Relaxed structures: amorphous Si59Al35Y6 oxynitride with 30% N

A learned potential made each cell by melting and quenching, and DFT then relaxed it at 0 K.

A cell of the glass, with its volume free (Al14N18O43Si23Y2), relaxed in r2SCAN+rVV10:
100
Lattice="10.5741 0 0 0 10.5741 0 0 0 10.5741" pbc="T T T"
Al 3.401 3.26 0.172
O 7.715 2.251 0.263
N 10.061 7.628 0.495
Al 9.259 9.545 0.54
O 4.179 4.953 0.647
Y 7.955 6.566 0.724
Si 1.074 1.553 0.826
O 10.167 2.179 0.984
Al 3.744 7.922 1.085
O 2.101 7.467 1.173
N 5.264 1.474 1.318
N 2.12 2.836 1.35
Si 8.665 1.733 1.447
O 8.525 4.851 1.539
O 1.048 0.073 1.64
Si 0.63 6.982 1.596
N 3.709 9.667 1.642
O 8.737 0.127 1.743
O 0.733 5.365 1.727
O 6.189 9.392 2
Si 5.064 0.023 2.094
Si 1.535 4.084 2.3
Si 4.548 5.212 2.33
N 4.74 7.003 2.479
Si 2.351 10.186 2.471
Al 5.997 2.374 2.743
O 7.459 7.238 2.709
N 5.816 4.217 2.794
Si 6.13 8.035 2.896
N 7.938 2.418 2.972
Al 7.704 4.383 2.952
O 0.056 7.583 3.037
N 3.008 4.773 3.059
O 2.698 0.895 3.326
O 0.442 3.256 3.252
O 2.13 8.966 3.649
N 5.323 0.738 3.781
Si 0.729 8.317 4.289
Al 8.512 1.612 4.494
O 8.179 5.048 4.475
O 5.751 8.745 4.453
Al 3.696 1.295 4.625
Si 3.098 4.313 4.685
Si 0.574 3.008 4.827
Y 3.752 7.781 4.889
Si 6.241 10.373 4.907
N 7.905 10.554 4.917
O 3.891 2.965 4.997
O 1.465 7.109 5.201
O 1.384 1.713 5.289
N 1.469 4.356 5.27
O 8.439 7.668 5.346
N 0.097 9.485 5.291
O 9.627 2.714 5.477
O 3.801 5.57 5.508
Si 8.4 6.101 5.63
Al 8.9 9.267 5.773
Al 1.318 0.108 5.893
O 3.187 10.447 5.872
Si 0.935 5.77 6.039
O 9.925 5.74 6.267
N 5.704 0.292 6.491
O 7.283 5.829 6.815
N 4.007 7.478 7.127
Si 4.132 0.316 7.247
Si 3.551 5.868 7.164
O 8.293 1.523 7.26
O 6.047 2.787 7.388
Al 9.319 2.92 7.362
Si 6.726 1.285 7.539
N 1.863 5.643 7.462
O 0.938 0.398 7.58
O 8.797 9.352 7.632
N 3.507 1.851 7.675
O 0.463 3.167 7.942
Si 4.617 3.12 8.088
N 4.404 4.816 8.12
O 6.317 8.343 8.196
O 8.573 4.146 8.287
Si 7.771 5.518 8.334
Al 1.766 1.844 8.403
Si 4.698 8.287 8.413
O 4.026 9.775 8.435
Al 10.504 9.781 8.427
O 0.535 8.136 8.527
Si 1.207 4.572 8.618
Si 7.845 8.472 8.707
N 8.664 6.92 8.826
O 6.351 0.719 8.987
O 2.332 3.717 9.371
Si 10.293 7.079 9.423
O 0.269 5.532 9.505
O 6.65 5.557 9.568
O 4.869 2.903 9.743
Al 4.919 5.597 9.705
O 4.457 7.432 9.906
O 10.046 10.432 9.897
O 1.792 1.227 9.995
O 7.809 8.923 10.254
Al 6.155 1.748 10.367

A cell of the glass, with its volume free (Al13N18O41Si22Y3), relaxed in r2SCAN+rVV10:
97
Lattice="10.404 0 0 0 10.404 0 0 0 10.404" pbc="T T T"
O 5.172 4.858 0.391
Si 6.946 1.572 0.499
N 6.347 7.707 0.518
O 1.322 3.241 0.677
O 8.644 5.7 0.767
O 3.665 2.948 0.964
N 9.033 8.317 0.957
O 8.35 1.928 1.229
Al 8.607 3.796 1.213
Si 4.244 1.437 1.283
Si 7.915 7.071 1.267
N 1.493 7.633 1.457
O 5.779 1.545 1.638
N 4.22 6.697 1.777
Al 4.261 4.774 1.937
Al 0.08 8.647 2.089
O 7.191 4.031 2.16
Si 5.584 7.608 2.203
O 3.26 0.611 2.258
Si 1.311 3.678 2.285
N 2.401 4.992 2.413
O 0.63 0.05 2.458
Si 2.611 6.756 2.48
N 9.998 3.834 2.576
N 7.005 6.743 2.729
O 5.099 8.932 2.933
Y 9.126 1.18 3.149
Si 1.929 0.786 3.168
Si 6.957 5.109 3.314
N 1.695 2.453 3.517
O 5.271 4.816 3.526
O 7.256 0.462 3.583
O 9.638 8.384 3.602
O 5.187 2.293 3.979
N 2.893 7.394 4.053
Al 3.834 9.102 4.138
Si 9.61 4.044 4.245
Si 6.163 1.138 4.525
O 2.351 10.279 4.469
N 8.084 4.702 4.585
Al 4.811 3.711 4.885
O 0.648 4.49 5.012
O 5.023 10.4 4.998
O 9.353 2.576 5.101
Si 1.848 3.256 5.113
Si 9.765 8.865 5.105
O 9.714 0.085 5.164
O 4.879 6.439 5.72
Si 3.34 7.018 5.671
O 0.762 8.291 5.716
O 6.888 1.755 5.835
N 3.328 3.503 5.843
Al 7.596 3.363 5.938
O 5.999 4.231 6.129
N 3.587 8.69 6.125
Al 1.943 9.547 6.114
O 1.381 2.157 6.224
O 8.752 8.159 6.177
Al 10.23 1.325 6.353
Si 4.824 9.796 6.526
O 6.289 9.113 6.739
Si 5.746 5.684 6.859
N 2.457 6.216 6.894
Y 0.262 6.421 6.934
O 7.096 6.549 7.094
O 0.889 0.005 7.187
Si 7.479 8.125 7.199
Al 3.121 2.261 7.322
N 3.988 0.54 7.489
O 8.08 3.748 7.549
O 9.816 1.863 8.021
O 0.044 4.618 8.084
N 4.966 5.443 8.335
Si 9.375 3.414 8.412
Si 3.229 5.865 8.375
Al 0.811 0.57 8.842
O 3.979 2.986 8.815
N 7.913 8.539 8.79
O 1.914 1.974 8.952
Si 3.859 10.201 9.031
N 0.24 7.466 9.089
O 5.116 9.127 9.073
Al 5.42 3.869 9.346
O 2.369 4.698 9.337
O 2.316 9.694 9.348
N 3.274 7.091 9.505
Si 9.448 8.583 9.689
O 6.608 2.675 9.781
Si 6.592 9.03 9.802
O 10.121 10.061 9.797
Si 2.621 3.146 9.92
O 9.31 3.647 10.003
Al 1.856 8.058 10.006
Y 0.317 5.467 10.249
O 4.174 0.73 10.272
Al 4.796 6.568 10.333
O 7.013 0.053 10.368

A cell of the glass, with its volume free (Al14N18O43Si23Y2), relaxed in r2SCAN+rVV10:
100
Lattice="10.7477 0 0 0 10.7477 0 0 0 10.7477" pbc="T T T"
O 8.645 3.644 0.011
N 6.293 10.415 0.024
N 6.146 2.408 0.065
O 3.448 3.719 0.143
O 3.986 1.285 0.156
Al 3.598 5.476 0.237
O 1.404 2.334 0.742
Al 2.199 0.691 0.759
Si 7.752 2.578 0.77
Si 4.583 2.754 0.815
N 8.488 0.977 1.087
Al 9.992 5.953 1.124
O 0.384 4.484 1.188
Al 0.597 8.757 1.292
O 2.429 8.782 1.289
O 0.349 10.569 1.252
O 8.267 5.818 1.438
Si 7.146 10.706 1.438
Y 5.992 7.21 1.515
O 3.86 5.993 1.868
O 10.622 7.353 1.874
Si 9.885 0.636 2.09
Si 0.803 3.135 2.112
O 2.83 0.438 2.322
N 7.349 9.16 2.252
N 4.776 3.149 2.416
N 7.527 3.156 2.419
N 6.174 0.65 2.724
Si 7.63 4.96 2.682
N 10.356 2.172 2.792
Al 3.12 9.581 2.818
O 4.783 8.969 3.029
Si 6.071 2.319 3.142
O 1.93 3.662 3.138
Al 4.667 4.924 3.089
N 6.247 5.749 3.056
Si 6.106 9.826 3.403
N 9.564 10.36 3.44
Si 8.42 9.105 3.679
Al 8.951 3.012 3.767
N 8.794 4.837 3.93
O 8.914 7.623 4.075
O 2.372 9.386 4.384
Si 2.372 4.348 4.555
O 6.245 2.524 4.699
O 1.423 5.633 4.734
O 7.092 9.551 4.679
N 3.993 4.705 4.785
Si 8.769 6.221 4.923
Al 9.976 0.576 4.98
O 8.817 1.921 5.132
O 1.172 0.864 5.341
O 0.501 7.92 5.511
Si 2.351 10.307 5.675
O 2.086 3.316 5.756
Si 0.665 6.366 5.942
O 7.508 6.587 5.87
O 3.768 0.226 6.021
O 9.902 5.835 6.028
N 9.715 10.132 6.29
Si 4.533 4.322 6.365
Si 1.391 2.108 6.465
Y 7.015 2.364 6.617
O 6.19 4.556 6.628
Si 0.126 8.921 6.693
O 10.657 2.569 6.846
O 4.684 2.742 6.787
Si 6.94 5.911 7.2
N 1.606 9.712 7.165
Al 3.972 1.304 7.384
O 1.27 6.336 7.411
O 3.724 5.077 7.531
O 5.783 6.88 7.766
N 2.201 1.572 7.872
Si 9.329 10.147 7.942
N 9.981 8.498 8.098
O 8.583 2.8 8.271
O 7.988 5.462 8.31
Si 1.398 0.166 8.428
Si 10.113 2.271 8.353
Al 2.651 6.136 8.377
O 7.811 10.306 8.402
O 5.21 0.864 8.533
N 10.451 0.599 8.699
Si 5.169 7.099 9.245
N 3.537 7.589 9.229
O 0.043 3.508 9.26
Al 9.041 4.514 9.302
Si 10.009 7.779 9.622
Al 7.364 9.312 9.785
O 2.103 5.433 9.943
O 2.149 10.443 9.865
O 9.905 6.141 10.01
O 6.278 7.98 10.008
Si 5.479 0.956 10.116
Al 2.469 8.652 10.203
O 5.18 5.829 10.299
O 0.726 8.243 10.271
Al 1.391 3.872 10.421
O 8.86 8.605 10.415

A cell of the glass, with its volume free (Al14N18O43Si23Y2), relaxed in r2SCAN+rVV10:
100
Lattice="10.6326 0 0 0 10.6326 0 0 0 10.6326" pbc="T T T"
N 0.687 5.616 0.11
N 6.7 3.283 0.341
Si 4.162 7.87 0.44
O 4 9.452 0.474
Y 10.327 1.379 0.583
O 4.756 5.049 0.7
O 2.788 7.006 0.697
Si 7.148 1.717 0.901
O 8.882 4.864 0.886
Si 10.038 5.995 1.202
N 9.576 7.608 1.18
N 5.986 0.503 1.264
Y 2.445 4.842 1.415
Al 6.624 9.055 1.357
Si 7.659 4.039 1.546
N 5.455 7.52 1.523
O 0.854 2.92 1.679
O 10.204 10.216 1.707
Si 5.396 5.888 2.041
N 8.079 2.459 2.235
Si 9.499 8.892 2.306
O 6.796 5.138 2.374
O 4.503 2.806 2.588
N 7.872 9.315 2.628
O 10.555 5.575 2.731
Al 5.112 1.137 2.783
O 3.774 0.157 3.302
Si 0.884 2.885 3.289
N 4.241 5.462 3.328
O 2.179 3.917 3.543
O 2.039 7.04 3.541
O 1.601 9.585 3.474
O 10.144 8.235 3.698
Si 3.859 3.738 3.783
O 1.396 1.495 3.911
Si 8.55 2.286 3.937
Si 2.337 0.228 4.025
N 10.031 3.307 4.029
O 6.025 0.094 4.085
Si 1.056 8.209 4.105
Si 7.604 10.028 4.124
Si 9.971 5.068 4.183
Si 3.432 6.664 4.372
N 8.741 0.654 4.551
O 8.399 5.364 4.584
O 4.27 8.068 4.552
O 7.297 2.806 4.824
Al 4.619 9.775 4.87
N 4.157 2.909 5.167
O 7.497 8.842 5.207
N 10.541 5.808 5.645
N 2.942 0.039 5.665
O 2.877 5.878 5.677
O 1.367 8.361 5.71
Al 5.89 2.997 5.798
Si 8.825 5.648 6.172
Al 9.016 0.792 6.357
Al 3.59 1.735 6.406
Al 6.498 8.03 6.364
O 5.495 9.626 6.519
Si 2.042 9.522 6.634
O 5.925 4.426 6.661
Al 1.46 5.692 6.694
O 5.399 1.534 6.836
O 10.089 2.028 6.863
N 7.611 6.629 6.956
N 5.07 7.005 7.068
Si 6.133 0.209 7.436
N 8.847 4.462 7.419
N 7.8 0.19 7.52
Si 6.112 5.747 7.485
O 0.78 10.124 7.454
O 3.137 8.883 7.616
Si 10.053 3.362 7.738
O 0.881 4.313 7.759
O 2.837 2.113 7.892
Si 3.771 7.437 8.023
O 2.325 6.507 8.245
Al 8.255 5.717 8.647
O 5.819 0.029 9.048
O 4.682 3.558 9.094
N 6.527 5.449 9.147
Si 0.557 9.958 9.084
O 9.392 6.826 9.203
Si 3.363 2.628 9.318
O 9.563 9.711 9.334
Al 7.852 10.415 9.323
O 10.142 3.074 9.378
O 4.392 7.511 9.504
Al 0.808 4.23 9.582
O 1.146 8.589 9.637
O 1.029 0.641 9.806
Al 1.613 7.006 9.954
O 2.357 3.668 10.089
Si 5.691 4.332 10.08
Al 9.069 8.182 10.175
O 3.701 1.504 10.376
O 7.445 8.972 10.375
Al 4.765 0.209 10.486
O 8.194 1.079 10.468

A cell of the glass, with its volume free (Al13N19O42Si24Y2), relaxed in r2SCAN+rVV10:
100
Lattice="10.8847 0 0 0 10.8847 0 0 0 10.8847" pbc="T T T"
O 6.292 6.075 0.046
O 0.669 2.469 0.661
Si 10.189 3.382 0.661
N 7.143 8.655 0.652
Si 3.513 5.087 0.812
O 9 2.378 0.945
N 9.991 8.668 0.943
O 3.2 10.173 0.893
Si 2.245 2.45 0.982
Si 6.777 10.277 1.016
Al 10.043 10.491 1.207
O 6.674 3.839 1.355
N 0.948 6.621 1.543
O 8.186 10.878 1.6
N 2.432 4.093 1.747
O 4.245 6.069 1.817
O 10.473 4.384 1.898
N 3.418 1.706 1.987
Y 5.988 7.256 1.974
Si 3.931 0.078 2.1
O 5.515 10.413 2.088
Si 10.767 7.789 2.195
Al 8.842 1.491 2.398
Si 0.984 5.095 2.397
N 10.432 0.549 2.732
Al 6.789 3.855 3.035
O 9.664 6.994 3.14
O 0.688 8.952 3.054
O 7.304 5.614 3.217
Al 3.519 3.028 3.308
N 7.678 2.306 3.521
O 3.469 10.451 3.581
O 5.155 3.658 3.844
Si 0.075 10.276 3.832
Si 8.301 6.696 3.936
O 7.379 8.072 3.914
N 1.157 4.968 4.023
O 2.89 2.01 4.607
O 1.228 0.074 4.934
Si 2.878 0.399 4.853
Si 7.381 1.44 4.871
N 9.793 9.763 4.9
O 6.847 10.658 4.864
Al 8.062 9.335 4.956
Si 0.382 4.85 5.437
O 8.587 6.399 5.496
Al 5.509 3.559 5.649
O 9.738 4.106 5.635
O 8.654 1.343 5.916
N 6.179 1.883 6.037
O 7.02 4.397 5.991
Al 5.563 0.125 6.169
Y 10.838 1.703 6.242
O 3.906 3.8 6.211
N 3.783 10.797 6.233
Si 8.48 5.004 6.344
O 1.162 3.695 6.372
O 0.288 6.11 6.432
Al 10.175 9.457 6.636
O 8.32 9.013 6.759
Si 2.614 3.35 7.028
O 0.56 8.491 7.246
Al 7.548 1.466 7.33
O 2.125 1.788 7.397
N 10.426 0.097 7.677
Si 0.879 6.986 7.655
Al 3.233 0.538 7.843
O 2.478 6.668 7.788
N 6.594 10.783 7.832
N 8.748 5.116 8.028
Si 7.53 9.319 8.169
O 8.594 2.303 8.385
N 2.928 4.046 8.548
O 6.535 8.165 8.553
O 4.582 1.806 8.683
O 4.817 6.094 8.711
Si 3.294 5.697 8.78
Si 8.445 3.747 9.074
Al 5.447 0.325 9.25
N 0.26 6.544 9.177
O 3.804 10.335 9.181
Si 10.026 10.571 9.191
Si 9.67 5.801 9.374
N 8.763 9.458 9.393
Si 3.784 3 9.581
O 6.906 3.777 9.603
Al 5.681 7.228 9.698
N 9.686 4.237 10.146
O 8.721 6.828 10.229
O 1.942 8.585 10.153
O 2.75 2.049 10.36
O 2.732 5.919 10.418
Si 3.342 9.269 10.448
O 10.611 0.206 10.543
O 4.568 8.246 10.627
O 6.279 0.334 10.691
N 4.509 4.021 10.74
Al 1.264 7.055 10.657
Si 8.655 8.344 10.809
Si 6.164 4.435 10.882

A cell of the glass, with its volume free (Al13N18O43Si23Y3), relaxed in r2SCAN+rVV10:
100
Lattice="10.5997 0 0 0 10.5997 0 0 0 10.5997" pbc="T T T"
O 8.632 0.669 0.23
N 1.367 2.01 0.317
O 7.536 8.23 0.318
O 4.094 1.583 0.547
Si 4.433 10.597 0.465
Al 7.041 1.174 0.749
Al 6.907 4.381 0.749
N 3.19 4.195 0.864
O 1.336 7.934 0.866
Si 2.895 2.564 0.982
O 5.61 5.542 1.117
Si 2.904 8.111 1.119
Si 0.11 6.896 1.151
Al 9.992 4.083 1.362
N 5.957 10.366 1.354
N 3.263 9.726 1.504
N 6.788 2.772 1.554
Si 6.791 8.914 1.629
N 0.602 5.4 1.652
Si 0.768 1.631 1.932
O 8.45 4.859 1.971
Al 2.313 5.196 2.117
O 3.284 6.811 2.128
O 9.727 7.592 2.228
O 10.198 2.623 2.331
O 0.817 0.052 2.402
O 5.671 8.017 2.377
Al 5.023 6.434 2.513
N 2.414 1.946 2.569
Si 2.46 0.043 2.743
O 7.837 9.137 2.924
Si 6.591 2.576 3.181
O 7.659 1.325 3.446
Si 8.819 7.936 3.486
Si 8.291 5.003 3.623
O 2.658 4.741 3.794
O 7.052 3.981 3.997
N 7.789 6.628 3.989
N 5.209 2.183 4.095
Y 5.457 10.276 4.138
N 3.246 0.044 4.201
Al 3.401 1.905 4.203
O 5.261 5.871 4.177
O 9.508 4.605 4.603
O 9.795 8.198 4.741
O 9.754 0.303 4.927
Si 8.349 1.005 4.886
O 1.546 6.821 4.938
Si 6.428 6.606 5.071
Si 2.29 5.404 5.193
O 7.186 0.055 5.53
O 5.742 8.081 5.457
O 3.098 2.86 5.72
Si 0.435 7.747 5.694
O 8.274 2.358 5.814
Y 5.315 3.737 5.806
Al 9.601 3.481 5.965
O 0.379 2.332 6.126
O 1.319 4.518 6.215
O 3.583 5.566 6.245
O 1.072 8.978 6.425
N 6.868 5.88 6.563
N 4.975 10.25 6.689
Y 0.18 0.194 6.77
Si 1.817 2.739 6.798
O 10.327 6.737 6.799
Si 4.998 8.617 6.831
Al 6.577 0.558 7.111
Al 8.663 6.178 7.054
O 2.308 1.242 7.437
N 5.349 2.092 7.531
N 3.566 7.964 7.537
N 9.432 4.563 7.594
Al 0.598 5.22 7.72
Al 3.975 0.703 7.83
Si 3.42 6.261 7.793
O 8.105 0.232 7.985
O 1.283 3.346 8.364
O 1.961 5.997 8.418
Al 6.382 6.378 8.4
O 5.801 8.213 8.372
O 8.103 7.195 8.465
O 7.655 2.907 8.565
N 4.696 5.689 8.735
O 10.329 1.172 8.876
Si 6.124 2.497 8.978
Si 8.664 4.066 9.053
Si 4.195 8.559 9.067
Si 8.995 0.238 9.342
O 9.515 9.273 9.385
N 4.055 10.185 9.421
Si 0.44 2.519 9.603
O 6.28 1.113 9.764
O 7.617 5.135 9.792
Si 8.731 7.919 9.819
O 5.607 3.617 10.004
N 9.835 3.585 10.167
Al 4.467 4.891 10.381
O 9.829 6.87 10.364
O 3.829 7.717 10.411
